Relaxed structures from a DFT study of an O vacancy near the interface of amorphous Al2O3 on amorphous InGaZnO4

They can include metastable forms and reference structures, such as a clean host or a free molecule. Learned potentials proposed many of the starting structures, and made any amorphous part.

A periodic cell (Al52Ga20In20O157Zn20), relaxed in r2SCAN:
269
Lattice="11 0 0 0 11 0 0 0 25.6374" pbc="T T T"
O 7.597 9.513 0.245
Ga 8.274 3.76 0.324
O 0.302 9.942 0.252
In 2.57 3.955 0.489
Zn 6.893 0.285 0.572
Zn 3.638 0.524 0.673
O 5.717 7.196 0.657
Ga 5.697 5.31 1.119
O 8.965 5.335 1.084
In 3.579 7.511 1.081
O 1.394 7.719 1.124
In 9.425 9.098 1.125
O 5.917 3.247 1.192
In 10.95 6.15 1.163
O 3.84 5.396 1.311
O 3.378 9.741 1.511
O 3.12 2.214 1.585
O 9.036 2.655 1.615
Zn 10.938 2.89 1.659
O 0.423 0.983 1.756
Zn 1.512 9.637 1.85
O 5.625 0.324 2.091
O 0.91 4.461 2.175
Ga 5.818 2.072 2.564
O 9.709 7.504 2.574
O 8.878 10.487 2.651
O 6.4 5.554 2.91
Zn 8.468 5.77 2.96
Ga 10.456 0.279 3.146
O 4.353 7.704 3.115
In 4.445 9.883 3.349
Ga 2.899 1.973 3.371
Zn 8.79 2.779 3.531
O 0.5 9.698 3.538
O 1.148 6.691 3.736
O 7.125 1.872 3.876
O 4.627 2.626 3.895
O 2.993 0.271 3.995
Ga 1.378 4.822 3.951
Ga 10.826 7.948 4.004
Zn 5.045 4.638 4.07
O 1.693 2.922 4.319
O 9.236 4.48 4.252
Zn 2.953 7.107 4.337
In 6.095 7.329 4.329
O 6.205 9.407 4.329
O 10.041 1.451 4.471
In 7.652 10.875 4.48
O 3.232 5.145 4.576
Zn 1.768 10.186 5.021
O 7.97 6.896 5.083
O 3.107 8.814 5.227
Ga 5.727 2.245 5.529
Zn 0.053 2.737 5.587
O 6.199 4.056 5.567
O 0.776 4.714 5.805
O 10.744 8.021 5.816
O 8.948 10.063 5.877
In 8.199 4.937 5.972
O 6.609 0.774 6.173
O 5.179 6.746 6.181
In 2.754 3.837 6.265
O 4.111 2.129 6.569
Zn 0.282 6.328 6.661
In 8.733 8.143 6.753
O 1.004 10.586 6.759
In 3.994 8.219 7.001
O 1.414 2.368 7.084
O 9.647 2.467 7.122
In 9.941 0.33 7.169
Zn 2.724 0.767 7.289
O 9.433 6.142 7.381
Zn 5.603 5.332 7.534
O 1.835 7.356 7.539
Ga 0.897 8.964 7.692
O 4.125 10.284 7.711
O 3.917 4.412 7.911
O 7.395 4.407 7.854
O 7.008 8.659 7.938
In 6.301 10.729 7.995
O 10.193 8.817 8.43
Ga 4.376 2.679 8.468
O 8.319 0.306 8.57
In 7.976 2.505 8.558
In 0.191 2.973 8.684
O 5.978 1.792 8.771
Zn 8.588 5.464 9.047
O 4.181 7.918 9.081
O 10.837 0.91 9.209
O 3.093 1.472 9.222
O 1.884 9.519 9.254
O 5.979 5.848 9.547
Zn 2.277 7.159 9.471
Ga 3.783 9.69 9.584
O 9.471 3.778 9.678
In 6.34 7.896 9.784
Zn 1.505 0.266 9.905
O 1.486 3.768 10.05
Ga 10.126 7.939 10.072
O 5.622 10.08 10.062
O 8.543 6.954 10.331
O 4.553 3.314 10.375
O 0.561 6.874 10.449
In 9.282 0.287 10.505
O 7.886 1.844 10.725
Ga 4.821 5.082 10.718
Zn 5.952 1.834 10.83
Ga 2.803 2.648 10.877
O 3.161 6.173 10.911
O 9.811 9.425 11.246
O 1.92 1.141 11.527
O 3.342 9.506 11.527
In 9.161 3.165 11.743
In 1.31 5.165 11.651
O 5.758 7.967 11.896
Zn 5.134 10.338 12.028
Zn 8.574 6.101 12.178
O 10.118 1.319 12.336
Ga 4.149 7.081 12.252
O 5.092 1.243 12.372
O 2.639 3.65 12.438
O 7.715 4.447 12.489
O 10.403 4.715 12.51
O 5.013 5.47 12.528
Ga 2.167 9.289 12.921
Ga 0.911 1.355 12.989
Ga 9.772 9.019 13.053
O 8.38 7.775 13.19
O 0.5 8.287 13.269
Zn 4.035 4.114 13.643
O 3.115 7.774 13.564
Ga 6.619 8.174 13.558
O 6.069 9.9 13.749
O 7.596 2.018 13.896
O 1.533 10.77 13.855
O 1.368 5.453 13.994
Ga 5.711 1.591 14.161
Al 7.396 3.878 14.156
O 0.567 2.606 14.266
Al 10.79 4.455 14.31
O 5.638 3.454 14.424
O 9.587 10.223 14.38
Al 0.675 7.027 14.491
In 9.3 1.334 14.79
O 9.214 3.7 14.91
O 10.114 6.312 14.868
O 7.264 5.5 15.068
Al 5.096 10.436 15.14
O 5.754 7.687 15.174
O 3.464 9.598 15.209
O 3.985 5.885 15.337
Al 3.578 7.7 15.374
Al 1.956 10.531 15.62
O 2.875 3.591 15.678
Al 2.203 5.284 15.712
Al 8.651 6.401 15.844
O 1.824 7.131 15.823
Al 5.711 5.951 15.893
Al 1.246 2.617 16.012
O 0.468 4.345 16.134
Al 9.584 9.712 16.118
O 2.169 1.127 16.229
O 8.508 8.227 16.178
O 0.42 9.79 16.321
O 8.471 0.031 16.509
O 10.512 1.956 16.573
Al 9.694 3.601 16.733
O 5.596 9.791 16.729
Al 6.814 8.46 16.876
Al 3.945 3.756 17.084
O 5.531 4.514 17.07
O 7.926 2.803 17.202
O 8.839 5.181 17.172
O 6.72 6.689 17.32
O 3.908 7.752 17.255
Al 7.209 4.364 17.635
O 2.751 10.271 17.637
O 2.62 5.173 17.674
Al 7.919 1.125 17.78
Al 4.227 9.38 17.811
O 4.186 2.277 17.964
O 1.523 2.7 18.014
Al 0.965 9.681 18.049
Al 2.597 1.159 18.094
Al 2.694 6.919 18.248
O 10.265 3.6 18.529
O 1.376 8.045 18.519
O 6.426 0.619 18.584
Al 1.102 4.383 18.573
O 10.204 9.241 18.602
Al 10.859 1.878 18.659
O 6.957 8.736 18.665
O 0.888 0.314 18.795
O 0.138 5.857 18.767
O 9.293 0.984 18.907
Al 7.244 6.964 19.082
Al 9.443 5.152 19.201
Al 10.707 7.549 19.245
O 7.487 4.836 19.314
O 8.976 6.929 19.32
Al 5.113 1.644 19.418
O 4.596 9.4 19.584
Al 9.474 10.423 19.707
O 3.37 0.946 19.791
Al 6.406 10.099 19.779
O 3.443 6.785 19.856
O 1.872 4.34 20.273
O 5.969 6.514 20.258
O 0.493 1.996 20.435
O 6.007 2.907 20.406
O 7.988 10.335 20.559
Al 0.991 0.274 20.721
Al 6.184 4.739 20.746
Al 4.844 7.843 20.704
O 5.561 0.464 20.841
O 2.098 9.837 20.82
O 9.806 4.811 20.922
Al 3.783 10.572 20.894
Al 2.948 5.562 21.017
O 0.144 7.542 20.967
O 10.472 10.439 21.105
O 6.204 8.869 21.425
Al 1.327 3.098 21.452
O 4.386 4.671 21.576
Al 6.61 1.754 21.789
Al 0.069 5.87 21.82
Al 1.68 8.249 21.763
O 3.622 8.26 21.981
O 1.839 6.34 22.142
Al 7.591 9.687 22.145
O 8.287 2.414 22.224
O 7.213 4.953 22.265
Al 8.894 4.274 22.371
O 1.034 0.54 22.531
O 2.727 2.537 22.459
O 0.454 4.043 22.629
O 3.871 10.986 22.707
Al 4.164 3.481 22.89
Al 10.629 10.309 22.89
O 6.971 0.17 22.988
O 9.061 9.135 22.988
O 5.645 2.538 23.078
O 9.793 6.019 23.08
Al 2.502 0.935 23.305
O 0.777 8.911 23.271
O 5.036 6.461 23.578
Al 4.149 7.924 23.622
Al 6.594 5.798 23.713
Al 5.343 10.851 23.691
Al 8.735 1.791 23.848
Al 9.275 7.527 23.779
O 10.018 0.583 24.178
O 9.327 3.598 24.187
O 7.582 7.209 24.204
O 5.37 9.152 24.238
Al 0.111 3.962 24.33
O 4.065 3.544 24.662
O 2.828 8.046 24.744
O 2.187 0.582 24.963
Al 5.727 2.72 24.983
Al 1.053 8.423 25.017
O 5.188 0.89 25.113
O 7.513 1.994 25.139
O 6.686 4.625 25.079
O 1.003 5.178 25.21
O 10.262 7.711 25.245
Al 6.565 8.26 25.223
O 0.582 2.605 25.354
Al 0.484 0.77 25.523

A periodic cell (Al52Ga20In20O157Zn20), relaxed in r2SCAN:
269
Lattice="11 0 0 0 11 0 0 0 25.6374" pbc="T T T"
O 7.575 9.482 0.236
O 0.278 9.913 0.233
Ga 8.279 3.728 0.314
In 2.561 3.95 0.495
Zn 6.889 0.246 0.634
O 5.706 7.18 0.648
Zn 3.554 0.535 0.676
Ga 5.69 5.297 1.089
O 8.967 5.307 1.071
In 10.944 6.131 1.149
In 3.581 7.515 1.07
O 1.391 7.707 1.111
In 9.411 9.087 1.087
O 5.851 3.22 1.177
O 3.834 5.389 1.308
O 3.085 2.203 1.626
O 9.052 2.647 1.624
Zn 10.959 2.882 1.642
O 3.356 9.783 1.561
O 0.391 0.961 1.747
Zn 1.48 9.632 1.826
O 0.921 4.459 2.17
O 5.77 0.28 2.274
O 9.676 7.503 2.538
Ga 5.82 2.087 2.569
O 8.841 10.535 2.571
O 6.417 5.551 2.869
Zn 8.465 5.766 2.939
Ga 10.417 0.284 3.145
O 4.357 7.701 3.085
Ga 2.883 2.01 3.424
In 4.345 9.882 3.438
Zn 8.862 2.821 3.543
O 0.453 9.7 3.499
O 1.129 6.708 3.689
O 7.167 2.007 3.839
O 4.632 2.664 3.895
Zn 5.044 4.674 4.005
Ga 1.38 4.862 3.953
Ga 10.786 7.943 3.963
O 2.946 0.333 4.11
O 1.669 2.991 4.343
O 9.337 4.521 4.253
Zn 2.941 7.117 4.287
In 6.087 7.332 4.315
In 7.494 10.902 4.273
O 6.092 9.406 4.443
O 10.113 1.437 4.544
O 3.25 5.176 4.554
Zn 1.667 10.158 5.021
O 7.968 6.912 5.054
O 3.049 8.832 5.139
Ga 5.765 2.379 5.516
O 6.221 4.189 5.543
Zn 0.132 2.9 5.631
O 8.842 10.082 5.668
O 10.718 8.088 5.756
O 0.868 4.871 5.866
In 8.291 4.99 5.972
O 6.697 0.911 6.057
O 5.115 6.805 6.146
In 2.82 4.01 6.342
O 4.169 2.289 6.571
In 9.856 0.506 6.744
Zn 0.357 6.508 6.719
In 8.757 8.22 6.688
O 0.932 10.719 6.734
In 3.968 8.308 6.948
Zn 2.769 0.894 7.099
O 1.518 2.501 7.143
O 9.74 2.618 7.071
Zn 5.665 5.388 7.428
O 9.475 6.24 7.379
O 4.225 10.405 7.357
O 1.84 7.636 7.593
O 7.445 4.452 7.827
O 7.054 8.796 7.846
In 6.443 10.835 7.802
Ga 0.888 9.234 7.863
O 3.999 4.484 8.008
O 8.481 0.409 8.39
In 8.077 2.569 8.55
Ga 4.415 2.702 8.524
O 10.182 8.907 8.481
O 6.072 1.882 8.693
In 0.265 3.038 8.746
Zn 8.596 5.534 9.02
O 3.324 1.186 9.13
O 4.235 8.319 9.067
O 1.995 9.745 9.343
Ga 3.914 10.225 9.251
O 10.969 1.048 9.361
O 5.951 6.081 9.354
Zn 2.326 7.63 9.577
O 9.502 3.841 9.651
In 6.32 8.141 9.693
O 5.681 10.419 9.945
Zn 1.639 0.513 10.061
O 1.674 3.811 10.05
Ga 10.032 7.95 10.077
O 8.378 7.076 10.22
In 9.401 0.221 10.41
O 4.564 3.388 10.382
Ga 4.743 5.247 10.43
O 0.556 6.998 10.405
Zn 6.034 1.462 10.678
O 7.983 1.743 10.66
O 3.224 6.386 10.776
Ga 2.926 2.926 11.18
O 9.808 9.383 11.299
In 1.356 5.371 11.506
O 2.159 1.352 11.691
In 9.173 3.099 11.714
Zn 7.522 6.306 11.918
O 5.939 8.349 11.935
O 3.44 9.317 11.862
O 5.376 5.846 12.134
Ga 4.228 7.454 12.052
O 10.767 4.285 12.32
Zn 5.099 10.339 12.312
O 10.161 1.197 12.406
O 5.215 1.259 12.362
O 7.927 4.559 12.433
O 2.832 4.172 12.512
Ga 0.927 1.238 13.024
Ga 9.818 8.843 13.074
O 8.355 7.666 13.215
Ga 2.29 9.1 13.312
O 0.541 8.136 13.446
Zn 4.362 4.692 13.496
O 3.181 7.347 13.553
O 7.838 2.208 13.785
Ga 6.725 8.318 13.756
O 1.422 10.705 13.891
Al 10.976 4.098 14.038
O 6.337 10.056 13.986
Ga 5.847 1.854 14.067
Al 7.662 4.043 14.105
O 5.84 3.72 14.218
O 0.791 2.549 14.294
O 1.093 5.427 14.281
O 9.534 9.97 14.492
In 9.242 1.064 14.765
Al 0.676 7.035 14.839
O 9.418 3.977 14.872
O 7.382 5.577 15.083
O 3.091 9.263 15.093
O 5.676 7.596 15.21
O 4.037 5.692 15.322
Al 3.66 7.545 15.345
Al 6.197 10.924 15.525
Al 1.899 10.434 15.646
O 10.145 7.235 15.655
O 2.868 3.445 15.782
Al 2.187 5.106 15.799
Al 5.755 5.761 15.842
O 1.974 6.934 16.043
Al 9.769 9.019 16.005
Al 1.261 2.496 16.086
Al 8.538 6.507 16.123
O 7.824 0.241 16.225
O 2.153 1.005 16.286
O 8.127 8.327 16.254
O 10.419 1.877 16.395
O 0.42 9.653 16.361
O 0.559 4.233 16.481
Al 9.731 3.58 16.692
O 5.488 9.814 16.727
Al 6.487 8.305 16.918
O 5.561 4.356 17.03
Al 3.949 3.663 17.145
O 7.935 2.814 17.177
O 8.864 5.135 17.24
O 6.741 6.508 17.341
O 4.046 7.689 17.28
Al 7.813 1.15 17.747
Al 7.214 4.334 17.667
O 2.712 5.047 17.742
O 2.686 10.172 17.666
Al 4.174 9.354 17.822
O 4.137 2.185 18.035
Al 2.556 1.048 18.14
O 1.44 2.511 18.089
Al 0.938 9.569 18.084
Al 2.707 6.845 18.155
Al 1.048 4.279 18.438
O 10.185 3.458 18.55
O 1.37 7.937 18.546
O 6.371 0.58 18.616
O 10.161 9.086 18.572
O 9.245 0.808 18.745
O 6.752 8.589 18.693
Al 10.808 1.78 18.752
O 0.102 5.743 18.801
O 0.806 0.183 18.854
Al 7.201 6.865 19.136
Al 9.419 5.045 19.213
O 8.935 6.845 19.328
Al 10.691 7.427 19.253
O 7.446 4.752 19.36
Al 5.048 1.566 19.481
O 4.519 9.361 19.606
Al 9.435 10.294 19.655
O 3.425 6.722 19.821
Al 6.332 10.019 19.794
O 3.299 0.851 19.853
O 1.833 4.236 20.227
O 5.928 6.424 20.304
O 5.957 2.83 20.449
O 0.4 1.891 20.5
O 7.944 10.223 20.514
Al 0.934 0.171 20.745
Al 4.791 7.768 20.678
Al 6.133 4.657 20.777
O 2.035 9.739 20.843
O 5.52 0.387 20.877
O 9.759 4.726 20.941
Al 2.905 5.472 20.945
Al 3.721 10.463 20.939
O 0.084 7.462 20.981
O 10.396 10.361 21.095
Al 1.292 3.036 21.424
O 6.154 8.8 21.429
O 4.335 4.595 21.58
Al 6.566 1.681 21.811
Al 0.042 5.782 21.812
Al 1.637 8.152 21.754
O 3.591 8.211 21.972
O 1.819 6.263 22.097
Al 7.549 9.622 22.13
O 8.239 2.35 22.236
O 7.168 4.88 22.29
Al 8.846 4.203 22.381
O 2.678 2.457 22.455
O 0.986 0.423 22.553
O 0.45 3.991 22.62
O 3.833 10.918 22.748
Al 4.111 3.407 22.892
Al 10.573 10.224 22.884
O 6.95 0.112 22.997
O 9.017 9.073 22.988
O 5.588 2.445 23.108
O 9.779 5.944 23.096
Al 2.45 0.868 23.303
O 0.725 8.818 23.264
O 5.006 6.416 23.598
Al 4.135 7.89 23.607
Al 6.565 5.757 23.716
Al 5.318 10.817 23.723
Al 9.265 7.465 23.77
Al 8.692 1.728 23.856
O 9.973 0.525 24.185
O 9.302 3.541 24.182
O 7.567 7.16 24.198
O 5.357 9.111 24.232
Al 0.089 3.934 24.314
O 4.028 3.489 24.666
O 2.822 8.046 24.742
O 2.141 0.559 24.969
Al 5.693 2.668 25.002
Al 1.037 8.386 25.005
O 6.676 4.594 25.09
O 5.172 0.824 25.187
O 7.486 1.957 25.163
O 0.988 5.148 25.198
O 10.245 7.671 25.241
Al 6.557 8.226 25.205
O 0.549 2.577 25.343
Al 0.431 0.745 25.508

A periodic cell (Al52Ga20In20O157Zn20), relaxed in r2SCAN:
269
Lattice="11 0 0 0 11 0 0 0 25.6374" pbc="T T T"
O 7.579 9.483 0.239
O 0.285 9.917 0.241
Ga 8.292 3.732 0.31
In 2.572 3.957 0.491
Zn 6.9 0.247 0.649
Zn 3.554 0.542 0.675
O 5.717 7.189 0.664
Ga 5.699 5.303 1.085
O 8.975 5.313 1.072
In 10.949 6.139 1.148
In 3.59 7.52 1.076
O 1.399 7.712 1.121
In 9.415 9.093 1.085
O 5.85 3.221 1.178
O 3.844 5.392 1.317
O 3.089 2.21 1.629
O 9.062 2.655 1.628
Zn 10.971 2.893 1.642
O 3.358 9.798 1.574
O 0.395 0.969 1.751
Zn 1.482 9.637 1.834
O 0.922 4.475 2.177
O 5.798 0.285 2.31
O 9.673 7.514 2.544
Ga 5.818 2.1 2.576
O 8.832 10.548 2.565
O 6.418 5.559 2.871
Zn 8.464 5.778 2.932
Ga 10.407 0.296 3.139
O 4.344 7.711 3.096
Ga 2.876 2.025 3.426
Zn 8.862 2.84 3.54
O 0.444 9.714 3.504
In 4.331 9.894 3.454
O 1.121 6.725 3.714
O 7.162 2.039 3.852
O 4.625 2.679 3.899
Zn 5.028 4.691 3.991
Ga 1.373 4.878 3.96
Ga 10.776 7.96 3.972
O 2.941 0.354 4.127
O 1.662 3.007 4.343
O 9.335 4.538 4.255
Zn 2.934 7.134 4.309
In 6.079 7.345 4.311
In 7.465 10.919 4.256
O 10.106 1.447 4.544
O 6.072 9.418 4.469
O 3.241 5.19 4.567
Zn 1.652 10.184 5.027
O 7.955 6.931 5.06
O 3.035 8.857 5.151
Ga 5.762 2.407 5.517
O 6.202 4.221 5.543
Zn 0.128 2.906 5.622
O 8.813 10.092 5.652
O 10.702 8.111 5.768
O 0.859 4.881 5.88
In 8.284 5.007 5.968
O 6.689 0.936 6.063
O 5.095 6.833 6.142
In 2.81 4.032 6.357
O 4.168 2.319 6.584
In 9.822 0.52 6.718
Zn 0.339 6.522 6.719
In 8.733 8.24 6.689
O 0.9 10.74 6.736
In 3.965 8.341 6.957
Zn 2.762 0.913 7.104
O 1.511 2.504 7.135
O 9.729 2.63 7.065
Zn 5.657 5.407 7.399
O 9.456 6.261 7.381
O 4.208 10.438 7.375
O 1.826 7.654 7.589
O 7.433 4.46 7.818
Ga 0.86 9.244 7.847
In 6.424 10.863 7.81
O 7.037 8.826 7.855
O 3.997 4.511 8.028
O 8.468 0.431 8.39
Ga 4.409 2.717 8.529
O 10.157 8.934 8.486
In 8.062 2.584 8.55
O 6.061 1.901 8.717
In 0.237 3.05 8.72
Zn 8.56 5.561 9.014
O 3.3 1.214 9.15
O 4.227 8.351 9.077
O 5.947 6.114 9.32
O 1.975 9.759 9.329
Ga 3.901 10.253 9.274
O 10.934 1.092 9.415
O 9.48 3.868 9.638
Zn 2.306 7.662 9.568
In 6.312 8.171 9.707
O 1.646 3.849 9.997
O 5.667 10.455 9.967
Zn 1.602 0.502 10.062
Ga 10.007 7.981 10.083
O 8.36 7.1 10.221
In 9.363 0.228 10.419
O 4.531 3.408 10.384
Ga 4.708 5.272 10.353
O 0.534 7.034 10.398
Zn 6.015 1.487 10.713
O 7.971 1.763 10.677
O 3.203 6.408 10.752
Ga 2.868 2.928 11.121
O 9.804 9.407 11.317
In 1.323 5.4 11.466
O 2.115 1.363 11.679
In 9.184 3.132 11.684
Zn 7.498 6.33 11.921
O 5.942 8.348 11.942
O 3.438 9.352 11.865
Ga 4.228 7.48 12.026
O 5.348 5.841 12.079
O 10.773 4.294 12.31
O 5.207 1.321 12.415
O 7.932 4.578 12.432
Zn 5.066 10.387 12.372
O 10.12 1.236 12.489
O 2.736 4.151 12.475
Ga 0.919 1.24 13.044
Ga 9.81 8.855 13.1
O 8.341 7.684 13.209
Ga 2.28 9.087 13.316
Zn 4.266 4.713 13.365
O 3.177 7.351 13.518
O 0.523 8.136 13.483
O 7.747 2.249 13.835
Ga 6.721 8.322 13.795
O 1.427 10.701 13.889
Al 0.009 4.093 14.025
O 6.295 10.062 14.007
Ga 5.814 1.918 14.139
Al 7.742 4.065 14.109
O 0.839 2.561 14.299
O 5.817 3.91 14.283
O 1.069 5.452 14.305
O 9.51 9.995 14.502
In 9.23 1.106 14.748
O 9.457 3.922 14.852
Al 0.646 7.05 14.901
O 7.464 5.553 15.12
O 3.084 9.236 15.092
O 3.949 5.651 15.227
O 5.666 7.472 15.169
Al 3.673 7.509 15.329
Al 5.704 5.428 15.488
Al 1.9 10.42 15.649
Al 6.202 10.911 15.563
O 10.118 7.27 15.719
O 2.877 3.429 15.808
Al 2.181 5.091 15.795
Al 9.723 9.05 16.029
Al 1.272 2.488 16.098
O 1.98 6.93 16.072
O 7.819 0.298 16.222
Al 8.507 6.542 16.223
O 8.055 8.364 16.218
O 2.161 0.992 16.288
O 10.422 1.877 16.388
O 0.409 9.656 16.356
O 0.576 4.226 16.496
Al 9.743 3.581 16.706
O 5.486 9.766 16.713
Al 6.413 8.185 16.917
O 5.545 4.392 16.991
O 7.921 2.885 17.182
Al 3.943 3.674 17.178
O 8.951 5.144 17.262
O 4.09 7.668 17.276
O 6.904 6.466 17.415
Al 7.216 4.468 17.641
Al 7.812 1.212 17.747
O 2.689 10.159 17.662
O 2.725 5.042 17.752
Al 4.178 9.341 17.823
O 4.15 2.191 18.049
Al 2.57 1.039 18.141
O 1.453 2.497 18.095
Al 2.72 6.84 18.145
Al 0.936 9.563 18.075
Al 1.061 4.27 18.448
O 6.375 0.587 18.603
O 10.212 3.449 18.565
O 1.385 7.941 18.552
O 10.158 9.081 18.561
O 9.246 0.823 18.741
O 6.729 8.572 18.692
Al 10.822 1.775 18.765
O 0.133 5.738 18.833
O 0.808 0.17 18.86
Al 9.437 5.035 19.222
Al 7.245 6.887 19.183
Al 10.715 7.424 19.268
O 7.474 4.739 19.375
O 8.972 6.846 19.383
Al 5.06 1.566 19.484
O 4.52 9.36 19.608
Al 9.443 10.302 19.644
O 3.443 6.717 19.816
Al 6.34 10.017 19.775
O 3.31 0.843 19.852
O 1.861 4.221 20.231
O 5.951 6.42 20.323
O 0.418 1.882 20.509
O 5.967 2.824 20.461
O 7.951 10.214 20.499
Al 0.945 0.161 20.749
Al 4.806 7.763 20.674
Al 6.163 4.651 20.773
O 5.533 0.381 20.873
Al 2.925 5.467 20.944
O 2.05 9.736 20.858
Al 3.736 10.46 20.941
O 9.782 4.714 20.953
O 0.106 7.468 20.996
O 10.399 10.359 21.091
Al 1.311 3.03 21.429
O 6.164 8.796 21.43
O 4.355 4.594 21.588
Al 6.577 1.675 21.814
Al 0.06 5.779 21.815
Al 1.656 8.147 21.762
O 3.606 8.199 21.976
O 1.838 6.255 22.097
Al 7.559 9.62 22.12
O 8.251 2.344 22.241
O 7.185 4.873 22.299
Al 8.86 4.194 22.383
O 2.695 2.447 22.458
O 0.992 0.416 22.559
O 0.474 3.986 22.628
O 3.847 10.914 22.753
Al 4.126 3.401 22.892
Al 10.581 10.219 22.882
O 6.963 0.108 22.997
O 9.025 9.072 22.987
O 5.599 2.433 23.118
O 9.802 5.942 23.106
Al 2.46 0.859 23.302
O 0.736 8.817 23.272
O 5.019 6.415 23.627
Al 4.147 7.887 23.612
Al 6.579 5.755 23.719
Al 5.332 10.816 23.729
Al 9.279 7.464 23.77
Al 8.698 1.722 23.86
O 9.981 0.523 24.192
O 9.313 3.538 24.186
O 7.581 7.157 24.204
O 5.366 9.11 24.236
Al 0.1 3.939 24.316
O 4.04 3.489 24.668
O 2.833 8.05 24.75
O 2.146 0.56 24.971
Al 5.701 2.662 25.007
Al 1.047 8.391 25.011
O 6.689 4.597 25.098
O 5.184 0.817 25.202
O 7.496 1.956 25.171
O 0.999 5.152 25.203
O 10.254 7.676 25.246
Al 6.566 8.223 25.205
O 0.559 2.582 25.348
Al 0.436 0.749 25.507
